Relaxed point defects in CdZnGe2P4 (I-4)

Each is one defect in a periodic cell, named by the atoms that it adds and removes. Nearby atoms may have rearranged, and its site needn't be the most stable one. Unless it was free, the lattice is the bulk crystal's, which may come from another functional.

Cd in place of one Ge atom (Cd7Ge11P24Zn6, charge -2), relaxed in r2SCAN:
48
Lattice="2.7972 -8.3916 -5.4084 2.7972 8.3916 -5.4084 8.3916 -2.7972 5.4084" pbc="T T T"
Cd 5.603 -0.005 -10.805
Zn 5.642 -2.805 -8.147
Ge 8.393 -0.032 -8.109
Zn 5.549 2.799 -8.052
P 4.295 -4.297 -6.814
P 6.958 -1.36 -6.825
P 4.273 1.253 -6.772
Ge 5.546 -5.672 -5.385
Cd 2.811 -2.795 -5.414
Cd 8.439 -2.81 -5.359
Ge 5.672 -0.048 -5.418
Cd 8.384 2.764 -5.435
Ge 5.518 5.635 -5.43
P 6.982 1.217 -4.079
P 4.222 4.339 -4.109
P 6.854 -4.28 -4.006
P 4.301 -1.321 -4.004
P 9.946 -1.324 -3.966
P 4.244 -6.929 -3.919
P 12.531 -4.265 -3.942
Zn 8.407 -5.592 -2.753
Ge 5.567 -2.81 -2.707
Ge 11.222 -2.805 -2.697
Zn 2.756 0.014 -2.715
Zn 8.388 -0.037 -2.746
Cd 5.601 2.791 -2.686
Ge 11.149 2.786 -2.718
Zn 8.425 5.599 -2.66
P 1.426 -1.478 -1.478
P 9.763 -9.66 -1.416
P 7.093 -7.104 -1.448
P 4.096 -4.071 -1.386
P 9.717 -4.09 -1.42
P 7.045 -1.506 -1.42
P 9.673 1.505 -1.443
P 3.999 1.406 -1.328
P 7.179 4.181 -1.318
Ge 8.405 -8.387 -0.012
Ge 8.38 -2.788 -0.015
Cd 5.56 -0.003 0.017
Cd 11.178 0.037 -0.046
Ge 8.44 2.861 0.008
P 9.688 -7.052 1.412
P 7.084 -4.127 1.381
P 4.085 -1.5 1.426
P 9.68 -1.439 1.378
P 7.127 1.48 1.374
Ge 8.414 0.036 2.694

Cd in place of one Ge atom (Cd7Ge11P24Zn6, charge -1, atomic moments summing to 0.6 μB), relaxed in r2SCAN:
48
Lattice="2.7972 -8.3916 -5.4084 2.7972 8.3916 -5.4084 8.3916 -2.7972 5.4084" pbc="T T T"
Cd 5.603 0 -10.806
Zn 5.64 -2.823 -8.125
Ge 8.387 -0.028 -8.101
Zn 5.55 2.805 -8.059
P 4.293 -4.303 -6.809
P 6.962 -1.367 -6.821
P 4.274 1.26 -6.782
Ge 5.54 -5.668 -5.363
Cd 2.808 -2.796 -5.408
Cd 8.437 -2.829 -5.371
Ge 5.664 -0.047 -5.421
P 6.987 1.238 -4.096
P 4.211 4.331 -4.137
P 6.862 -4.283 -4.006
P 4.304 -1.317 -4.006
P 9.939 -1.341 -3.98
P 4.24 -6.933 -3.915
P 12.545 -4.263 -3.935
Zn 8.403 -5.591 -2.745
Ge 5.575 -2.804 -2.716
Ge 11.22 -2.811 -2.685
Zn 2.76 0.004 -2.71
Zn 8.386 -0.036 -2.733
Cd 5.595 2.793 -2.654
Ge 11.152 2.79 -2.719
P 1.421 -1.477 -1.473
P 9.761 -9.659 -1.412
P 7.095 -7.107 -1.448
P 4.103 -4.069 -1.404
P 9.717 -4.095 -1.417
P 7.047 -1.502 -1.422
P 9.661 1.519 -1.442
P 3.985 1.415 -1.331
P 7.211 4.181 -1.345
Cd 11.159 0.009 -0.053
Ge 8.401 -8.388 -0.008
Cd 5.596 -5.614 -0.048
Ge 2.739 -2.756 -0.03
Ge 8.384 -2.79 -0.012
Cd 5.565 -0.003 0.01
Ge 8.441 2.861 0.04
P 9.683 -7.054 1.414
P 7.081 -4.126 1.375
P 4.079 -1.488 1.422
P 9.678 -1.443 1.387
P 7.119 1.48 1.379
Zn 5.645 -2.772 2.728
Ge 8.41 0.034 2.701

Zn in place of one P atom (Cd6Ge12P23Zn7, charge +1), loosely relaxed in r2SCAN:
48
Lattice="2.7972 -8.3916 -5.4084 2.7972 8.3916 -5.4084 8.3916 -2.7972 5.4084" pbc="T T T"
Zn 5.556 -2.904 -8.198
Ge 8.375 -0.067 -8.165
Zn 5.569 2.764 -8.118
P 6.918 -1.434 -6.969
P 4.238 -4.284 -6.807
P 4.246 1.248 -6.848
Ge 5.698 -0.083 -5.583
Ge 5.559 -5.586 -5.4
Cd 8.305 -2.752 -5.355
Cd 2.811 2.744 -5.404
Ge 5.589 5.594 -5.412
P 4.292 -6.942 -3.996
P 6.866 -4.279 -3.98
P 12.5 -4.285 -4.005
P 9.924 -1.363 -4.018
P 4.347 -1.281 -4.044
P 4.334 4.217 -4.035
Zn 6.732 1.271 -3.938
Zn 8.354 -5.62 -2.694
Ge 11.186 -2.856 -2.705
Ge 5.579 -2.787 -2.742
Zn 2.85 0.043 -2.723
Zn 8.375 5.624 -2.678
Ge 5.662 2.923 -2.579
Zn 8.669 -0.132 -2.519
P 9.729 -9.692 -1.4
P 7.036 -7.187 -1.412
P 4.103 -4.098 -1.416
P 9.677 -4.102 -1.404
P 1.51 -1.483 -1.437
P 7.038 -1.454 -1.442
P 4.129 1.584 -1.411
P 9.73 1.566 -1.384
P 7.072 4.22 -1.298
Cd 5.761 -5.487 -0.148
Ge 8.417 -8.402 0.007
Cd 11.179 -5.562 0.015
Ge 8.384 -2.761 -0.005
Cd 0.015 -0.019 -0.01
Cd 5.567 0.047 -0.024
Ge 8.354 2.833 0.03
P 9.692 -7.053 1.416
P 7.086 -4.095 1.443
P 4.122 -1.475 1.373
P 9.667 -1.45 1.429
P 7.078 1.467 1.418
Ge 8.423 -5.575 2.698
Ge 8.374 0.013 2.724

Zn in place of one P atom (Cd6Ge12P23Zn7, charge -1), relaxed in r2SCAN:
48
Lattice="2.7972 -8.3916 -5.4084 2.7972 8.3916 -5.4084 8.3916 -2.7972 5.4084" pbc="T T T"
Zn 5.545 -2.821 -8.166
Ge 8.372 -0.052 -8.113
Zn 5.566 2.786 -8.034
P 6.864 -1.359 -6.891
P 4.223 -4.285 -6.818
P 4.197 1.226 -6.844
Ge 5.589 -0.02 -5.473
Ge 5.511 -5.595 -5.37
Cd 8.315 -2.758 -5.396
Cd 2.856 2.794 -5.4
Ge 5.615 5.546 -5.372
Cd 8.575 2.588 -5.23
P 9.912 -1.341 -4.054
P 6.851 -4.272 -3.991
P 12.467 -4.271 -4.023
P 4.279 -1.377 -4.012
P 4.283 4.28 -3.973
P 4.259 -6.933 -3.937
Zn 6.773 1.278 -3.94
Zn 8.655 0.193 -2.854
Ge 11.163 -2.813 -2.757
Zn 8.382 -5.603 -2.748
Ge 5.568 -2.827 -2.677
Zn 2.856 0.015 -2.709
Zn 8.379 5.585 -2.691
Ge 5.567 2.816 -2.647
P 7.09 -1.385 -1.555
P 7.11 -7.155 -1.461
P 9.775 -9.721 -1.423
P 9.676 -4.076 -1.441
P 1.556 -1.506 -1.406
P 4.061 1.569 -1.36
P 9.808 1.575 -1.365
P 7.026 4.158 -1.36
P 4.19 -4.207 -1.264
Ge 8.383 -2.704 -0.069
Cd 5.581 0.016 -0.054
Ge 8.442 -8.426 -0.031
Cd 11.13 -5.584 -0.01
Cd 0.049 -0.038 0.008
Ge 8.377 2.832 -0.029
P 9.687 -7.068 1.432
P 7.134 -4.07 1.397
P 4.115 -1.468 1.397
P 9.714 -1.455 1.394
P 7.104 1.466 1.374
Ge 8.443 -5.537 2.708
Ge 8.401 -0.002 2.676

Zn in place of one P atom (Cd6Ge12P23Zn7, charge -3), loosely relaxed in r2SCAN:
48
Lattice="2.7972 -8.3916 -5.4084 2.7972 8.3916 -5.4084 8.3916 -2.7972 5.4084" pbc="T T T"
Zn 5.58 -2.857 -8.135
Ge 8.439 -0.06 -8.077
Zn 5.66 2.791 -7.979
P 6.881 -1.354 -6.874
P 4.142 -4.252 -6.801
P 4.225 1.24 -6.829
Ge 5.444 -5.561 -5.366
Cd 8.311 -2.788 -5.375
Ge 5.547 -0.046 -5.435
Cd 2.845 8.324 -5.372
Ge 5.674 5.518 -5.339
Cd 2.862 2.652 -5.239
Cd 8.422 2.441 -4.944
P 4.079 -1.388 -4.156
P 9.951 -1.377 -4.066
P 12.467 -4.303 -3.976
P 6.769 -4.227 -3.987
P 4.282 -6.97 -3.912
P 4.335 4.238 -3.934
Zn 6.694 0.948 -3.678
Zn 8.842 0.257 -2.891
Ge 5.487 -2.648 -2.778
Zn 8.326 -5.564 -2.728
Ge 11.152 -2.83 -2.706
Zn 2.785 0.011 -2.708
Zn 8.46 5.469 -2.678
Ge 5.597 2.748 -2.635
Ge 11.246 2.741 -2.568
P 6.91 -0.917 -2.014
P 9.53 -3.96 -1.456
P 9.785 -9.734 -1.406
P 7.086 -7.106 -1.374
P 3.976 1.605 -1.354
P 1.578 -1.558 -1.341
P 7.034 4.109 -1.325
P 4.304 -4.163 -1.24
P 9.851 1.468 -1.196
Cd 10.901 -5.568 -0.097
Ge 8.016 -2.628 -0.076
Cd 5.541 0.038 -0.101
Ge 8.467 -8.427 -0.015
Ge 8.368 2.781 0.025
P 9.599 -1.557 1.412
P 4.194 -1.504 1.434
P 7.05 1.446 1.411
P 9.724 -7.131 1.494
P 7.223 -4.244 1.512
Ge 8.401 -0.029 2.67

Zn in place of one P atom (Cd6Ge12P23Zn7, charge +2, atomic moments summing to 0.6 μB), loosely relaxed in r2SCAN:
48
Lattice="2.7972 -8.3916 -5.4084 2.7972 8.3916 -5.4084 8.3916 -2.7972 5.4084" pbc="T T T"
Zn 5.536 -2.865 -8.167
Zn 5.58 2.774 -8.12
P 6.952 -1.417 -6.947
P 4.251 -4.295 -6.811
P 4.273 1.257 -6.842
Ge 5.674 -0.104 -5.554
Ge 5.563 -5.589 -5.391
Cd 8.323 -2.762 -5.34
P 4.29 -6.94 -3.998
P 6.878 -4.288 -3.98
P 12.502 -4.277 -4.018
P 9.95 -1.383 -4.023
P 4.348 -1.295 -4.039
P 4.308 4.245 -4.047
Zn 6.778 1.273 -3.878
Ge 5.59 -8.437 -2.756
Zn 8.366 -5.622 -2.686
Ge 11.199 -2.864 -2.686
Ge 5.585 -2.801 -2.732
Zn 2.818 0.027 -2.742
Ge 5.59 2.967 -2.576
Zn 8.679 -0.181 -2.521
P 9.735 -9.685 -1.407
P 7.046 -7.18 -1.406
P 4.097 -4.1 -1.412
P 9.68 -4.097 -1.398
P 1.498 -1.482 -1.442
P 7.032 -1.461 -1.44
P 4.114 1.568 -1.439
P 9.716 1.556 -1.413
P 7.078 4.2 -1.327
Cd 5.751 -5.491 -0.148
Ge 8.427 -8.4 0.009
Cd 11.171 -5.577 0.004
Ge 2.791 -2.776 -0.009
Ge 8.378 -2.763 -0.002
Cd 0.016 -0.01 -0.016
Cd 11.191 -0.045 -0.013
Cd 5.563 0.052 -0.032
Ge 8.355 2.816 0.034
P 9.696 -7.057 1.421
P 7.075 -4.098 1.442
P 4.123 -1.464 1.371
P 9.669 -1.45 1.413
P 7.07 1.465 1.415
Ge 8.417 -5.575 2.691
Zn 5.578 -2.749 2.725
Ge 8.377 0.011 2.71

Zn in place of one P atom (Cd6Ge12P23Zn7, charge -2, atomic moments summing to 0.5 μB), relaxed in r2SCAN:
48
Lattice="2.7972 -8.3916 -5.4084 2.7972 8.3916 -5.4084 8.3916 -2.7972 5.4084" pbc="T T T"
Zn 5.547 -2.809 -8.156
Ge 8.383 -0.051 -8.109
Zn 5.583 2.789 -8.018
P 6.863 -1.344 -6.88
P 4.215 -4.283 -6.816
P 4.214 1.227 -6.848
Ge 5.608 0.011 -5.451
Ge 5.516 -5.598 -5.379
Cd 8.315 -2.763 -5.395
Cd 2.874 2.785 -5.386
Ge 5.629 5.542 -5.371
Cd 8.516 2.617 -5.217
P 4.256 -1.349 -4.056
P 6.835 -4.258 -3.989
P 12.468 -4.276 -4.029
P 9.906 -1.345 -4.047
P 4.283 4.301 -3.963
P 4.264 -6.937 -3.94
Zn 6.815 1.262 -3.925
Ge 11.168 -2.807 -2.763
Zn 8.594 0.145 -2.833
Zn 8.366 -5.594 -2.746
Ge 5.548 -2.778 -2.695
Zn 2.849 0.021 -2.717
Ge 5.601 2.816 -2.695
Zn 8.389 5.575 -2.692
P 9.674 -4.073 -1.456
P 7.107 -1.388 -1.545
P 9.774 -9.715 -1.42
P 7.098 -7.137 -1.446
P 1.564 -1.521 -1.408
P 9.795 1.527 -1.357
P 4.071 1.589 -1.382
P 7.03 4.152 -1.36
P 4.211 -4.19 -1.28
Ge 8.356 -2.736 -0.055
Cd 5.589 0.03 -0.08
Ge 8.43 -8.422 -0.025
Cd 11.109 -5.583 -0.013
Cd 0.056 -0.044 0.001
Ge 8.384 2.816 -0.037
P 9.695 -7.085 1.44
P 7.15 -4.101 1.42
P 4.135 -1.461 1.394
P 9.705 -1.462 1.388
P 7.099 1.472 1.379
Ge 8.433 -5.571 2.728
Ge 8.403 -0.003 2.669

Zn in place of one P atom (Cd6Ge12P23Zn7, charge -4, atomic moments summing to 0.5 μB), loosely relaxed in r2SCAN:
48
Lattice="2.7972 -8.3916 -5.4084 2.7972 8.3916 -5.4084 8.3916 -2.7972 5.4084" pbc="T T T"
Zn 5.527 -2.835 -8.097
Ge 8.446 -0.086 -8.11
Zn 5.584 2.729 -7.979
P 6.877 -1.341 -6.88
P 4.128 -4.264 -6.772
P 4.174 1.212 -6.846
Ge 5.549 -0.016 -5.446
Cd 2.87 8.298 -5.388
Ge 5.47 -5.556 -5.347
Cd 8.283 -2.777 -5.348
Ge 5.654 5.429 -5.329
Cd 2.865 2.65 -5.235
Cd 8.434 2.439 -4.962
P 4.158 -1.389 -4.141
P 9.931 -1.34 -4.062
P 12.445 -4.285 -3.978
P 6.765 -4.225 -3.954
P 4.282 -6.979 -3.92
P 4.268 4.255 -3.881
Zn 6.698 1.003 -3.695
Zn 8.886 0.384 -2.929
Zn 8.316 -5.572 -2.739
Ge 11.094 -2.837 -2.713
Zn 2.83 0.006 -2.745
Zn 8.46 5.449 -2.696
Ge 5.52 -2.623 -2.624
Ge 5.577 2.77 -2.628
Ge 11.274 2.771 -2.584
P 6.99 -0.788 -2.092
P 9.794 -9.752 -1.414
P 7.09 -7.133 -1.398
P 9.5 -3.975 -1.442
P 1.634 -1.572 -1.349
P 3.983 1.593 -1.346
P 7.027 4.122 -1.312
P 4.174 -4.382 -1.154
P 9.902 1.512 -1.192
Cd 10.929 -5.524 -0.064
Ge 7.985 -2.582 -0.103
Cd 5.586 0.005 -0.136
Ge 8.475 -8.435 -0.029
Ge 8.373 2.781 0.019
P 9.603 -1.568 1.408
P 4.201 -1.539 1.395
P 7.059 1.439 1.409
P 9.728 -7.125 1.476
P 7.235 -4.237 1.483
Ge 8.412 -0.036 2.669

Zn in place of one Ge atom (Cd6Ge11P24Zn7, charge -2), relaxed in r2SCAN:
48
Lattice="2.7972 -8.3916 -5.4084 2.7972 8.3916 -5.4084 8.3916 -2.7972 5.4084" pbc="T T T"
Cd 5.598 -0.005 -10.809
Zn 5.639 -2.812 -8.16
Ge 8.393 -0.024 -8.109
Zn 5.576 2.793 -8.079
P 4.282 -4.299 -6.821
P 6.94 -1.331 -6.815
P 4.275 1.272 -6.78
Ge 5.587 -5.658 -5.424
Cd 2.811 -2.797 -5.411
Cd 8.448 -2.837 -5.419
Ge 5.664 -0.01 -5.391
Cd 2.825 2.847 -5.393
Cd 8.36 2.75 -5.384
Ge 5.534 5.596 -5.395
P 4.278 -6.928 -3.962
P 6.867 -4.272 -4.015
P 12.503 -4.27 -3.971
P 4.303 -1.326 -4.002
P 9.917 -1.334 -3.988
P 6.887 1.3 -3.981
P 4.317 4.271 -3.995
Zn 8.377 -0.004 -2.754
Zn 8.399 -5.592 -2.743
Ge 5.577 -2.812 -2.706
Ge 11.216 -2.796 -2.699
Zn 2.789 0.018 -2.684
Zn 5.597 2.783 -2.699
Ge 11.163 2.792 -2.703
Zn 8.379 5.578 -2.664
P 9.737 -9.676 -1.42
P 7.075 -7.094 -1.426
P 4.11 -4.084 -1.385
P 9.719 -4.089 -1.417
P 1.453 -1.495 -1.441
P 7.052 -1.504 -1.418
P 4.091 1.503 -1.425
P 9.701 1.494 -1.418
P 7.086 4.078 -1.424
Ge 8.398 -8.39 -0.008
Ge 8.382 -2.789 -0.009
Cd 5.547 0.024 -0.028
Ge 8.399 2.852 -0.024
P 9.686 -7.054 1.415
P 7.088 -4.129 1.396
P 4.092 -1.475 1.41
P 9.686 -1.451 1.394
P 7.112 1.473 1.374
Ge 8.401 0.023 2.691

Zn in place of one Ge atom (Cd6Ge11P24Zn7, charge -1, atomic moments summing to 0.6 μB), relaxed in r2SCAN:
48
Lattice="2.7972 -8.3916 -5.4084 2.7972 8.3916 -5.4084 8.3916 -2.7972 5.4084" pbc="T T T"
Zn 5.638 -2.827 -8.137
Ge 8.387 -0.025 -8.101
Zn 5.576 2.797 -8.089
P 4.285 -4.306 -6.819
P 6.941 -1.337 -6.812
P 4.276 1.279 -6.793
Ge 5.581 -5.657 -5.399
Cd 2.808 -2.796 -5.411
Cd 8.445 -2.844 -5.423
Ge 5.653 -0.008 -5.389
Cd 2.807 2.827 -5.409
Cd 8.366 2.76 -5.404
Ge 5.548 5.595 -5.397
Cd 2.803 8.386 -5.403
P 4.274 -6.935 -3.959
P 6.876 -4.274 -4.015
P 12.519 -4.269 -3.963
P 4.304 -1.325 -4.005
P 9.914 -1.345 -3.995
P 6.889 1.324 -3.994
P 4.305 4.258 -4.022
Zn 8.393 -5.598 -2.736
Ge 5.583 -2.808 -2.711
Ge 11.213 -2.803 -2.689
Zn 2.793 0.011 -2.684
Zn 8.376 -0.002 -2.741
Zn 5.592 2.789 -2.662
Ge 11.17 2.796 -2.706
Zn 8.4 5.594 -2.669
P 9.74 -9.673 -1.414
P 7.075 -7.099 -1.427
P 4.113 -4.084 -1.401
P 9.716 -4.095 -1.42
P 1.453 -1.493 -1.44
P 7.054 -1.497 -1.424
P 4.075 1.512 -1.431
P 9.687 1.512 -1.426
P 7.114 4.081 -1.441
Ge 8.394 -8.391 -0.003
Ge 8.384 -2.793 -0.005
Cd 5.548 0.02 -0.03
Ge 8.401 2.854 0.008
P 9.686 -7.055 1.41
P 7.084 -4.128 1.39
P 4.091 -1.469 1.409
P 9.685 -1.452 1.395
P 7.105 1.471 1.376
Ge 8.398 0.02 2.698

Ge in place of one Cd atom (Cd5Ge13P24Zn6, charge +2), loosely relaxed in r2SCAN:
48
Lattice="2.7972 -8.3916 -5.4084 2.7972 8.3916 -5.4084 8.3916 -2.7972 5.4084" pbc="T T T"
Zn 5.643 -2.784 -8.116
Ge 8.371 -0.069 -8.104
Zn 5.541 2.806 -8.126
P 4.267 -4.283 -6.849
P 6.914 -1.32 -6.775
P 4.274 1.302 -6.817
Ge 5.579 -5.601 -5.472
Cd 8.364 -2.866 -5.375
Ge 5.574 0 -5.397
Ge 11.167 -0.018 -5.364
Cd 2.818 2.812 -5.414
Ge 5.591 5.606 -5.355
Ge 2.799 8.386 -5.405
P 4.205 -6.995 -4.077
P 12.577 -4.192 -4.07
P 6.826 -4.326 -3.967
P 9.867 -1.353 -3.997
P 4.273 -1.337 -3.991
P 6.892 1.327 -4.011
P 4.303 4.259 -3.984
Zn 8.393 -5.605 -2.711
Ge 5.571 -2.796 -2.706
Ge 11.202 -2.755 -2.707
Zn 2.793 0.023 -2.705
Zn 8.365 -0.009 -2.716
Ge 5.607 2.781 -2.713
Ge 11.127 2.812 -2.724
Zn 8.416 5.554 -2.699
P 7.073 -7.135 -1.443
P 4.074 -4.064 -1.427
P 9.746 -4.107 -1.449
P 7.055 -1.51 -1.421
P 4.137 1.49 -1.412
P 9.727 1.477 -1.433
P 7.062 4.087 -1.411
P 9.811 -9.762 -1.331
P 1.39 -1.416 -1.341
Ge 8.428 2.793 -0.058
Cd 5.58 -5.6 -0.031
Cd 11.191 -5.595 -0.013
Ge 8.415 -2.793 -0.045
Cd 5.636 0.025 0.008
P 9.675 -7.03 1.41
P 7.096 -4.117 1.36
P 4.133 -1.457 1.43
P 9.715 -1.477 1.38
P 7.151 1.494 1.428
Ge 8.457 -0.014 2.674

Ge in place of one Zn atom (Cd6Ge13P24Zn5, charge +2), relaxed in r2SCAN:
48
Lattice="2.7972 -8.3916 -5.4084 2.7972 8.3916 -5.4084 8.3916 -2.7972 5.4084" pbc="T T T"
Zn 5.581 -2.788 -8.11
Ge 8.408 -0.024 -8.059
P 4.253 -4.297 -6.841
P 6.917 -1.303 -6.805
P 4.259 1.326 -6.803
Ge 5.594 -5.544 -5.433
Cd 2.84 -2.77 -5.443
Cd 8.4 -2.811 -5.409
Ge 11.2 -0.064 -5.441
Ge 5.642 0.012 -5.393
Cd 8.415 2.747 -5.375
Ge 5.538 5.591 -5.38
P 4.286 -6.933 -4.015
P 6.897 -4.274 -3.993
P 12.492 -4.268 -4.007
P 4.291 -1.303 -4.011
P 9.886 -1.324 -4.004
P 6.885 1.344 -3.965
P 4.28 4.259 -3.969
Ge 5.604 -2.788 -2.764
Ge 11.185 -2.802 -2.763
Ge 2.807 -5.595 -2.705
Zn 8.432 -5.589 -2.712
Zn 2.788 0.012 -2.708
Zn 8.375 -0.011 -2.697
Ge 5.575 2.796 -2.677
Ge 11.175 2.796 -2.668
Zn 8.381 5.567 -2.718
P 9.733 -9.71 -1.451
P 7.098 -7.09 -1.407
P 4.131 -4.109 -1.388
P 9.742 -4.07 -1.411
P 1.478 -1.506 -1.416
P 7.034 -1.521 -1.408
P 4.101 1.492 -1.392
P 9.709 1.492 -1.409
P 7.061 4.088 -1.412
Ge 8.391 -2.798 -0.015
Cd 5.592 0.005 0.004
Cd 11.162 0.037 0.036
Ge 8.386 2.797 -0.008
Cd 11.159 5.572 -0.031
P 9.72 -7.066 1.386
P 7.114 -4.147 1.395
P 4.083 -1.464 1.404
P 9.687 -1.48 1.4
P 7.099 1.465 1.396
Ge 8.395 -0.002 2.672

Ge in place of one Zn atom (Cd6Ge13P24Zn5, charge +1, atomic moments summing to 0.5 μB), relaxed in r2SCAN:
48
Lattice="2.7972 -8.3916 -5.4084 2.7972 8.3916 -5.4084 8.3916 -2.7972 5.4084" pbc="T T T"
Cd 5.593 -0.008 -10.809
Zn 5.584 -2.797 -8.104
Ge 8.472 -0.078 -8.107
P 4.258 -4.31 -6.818
P 6.935 -1.304 -6.824
P 4.273 1.308 -6.801
Ge 5.606 -5.584 -5.421
Cd 2.821 -2.782 -5.419
Cd 8.397 -2.798 -5.398
Ge 5.644 0.002 -5.407
Ge 11.2 -0.017 -5.409
Cd 8.404 2.759 -5.405
Ge 5.557 5.583 -5.408
P 4.386 -7.005 -3.991
P 6.899 -4.278 -3.993
P 12.485 -4.269 -3.993
P 4.304 -1.311 -4.011
P 9.894 -1.318 -3.992
P 6.892 1.343 -3.981
P 4.292 4.263 -3.979
Ge 2.785 -5.607 -2.823
Zn 8.405 -5.602 -2.697
Ge 5.592 -2.806 -2.749
Ge 11.184 -2.803 -2.733
Zn 2.791 0.01 -2.712
Zn 8.38 0 -2.7
Ge 5.589 2.798 -2.689
Ge 11.114 2.867 -2.692
Zn 8.382 5.58 -2.697
P 9.728 -9.7 -1.405
P 7.083 -7.115 -1.406
P 4.104 -4.128 -1.415
P 9.726 -4.082 -1.403
P 1.466 -1.495 -1.417
P 7.044 -1.517 -1.429
P 4.12 1.493 -1.404
P 9.702 1.513 -1.408
P 7.06 4.091 -1.398
Ge 8.379 -2.785 -0.012
Cd 5.603 -0.003 -0.004
Cd 11.176 0.039 0.012
Ge 8.378 2.793 0.007
P 9.621 -6.963 1.417
P 7.051 -4.09 1.388
P 4.14 -1.523 1.385
P 9.688 -1.467 1.4
P 7.091 1.462 1.415
Ge 8.387 -0.01 2.696
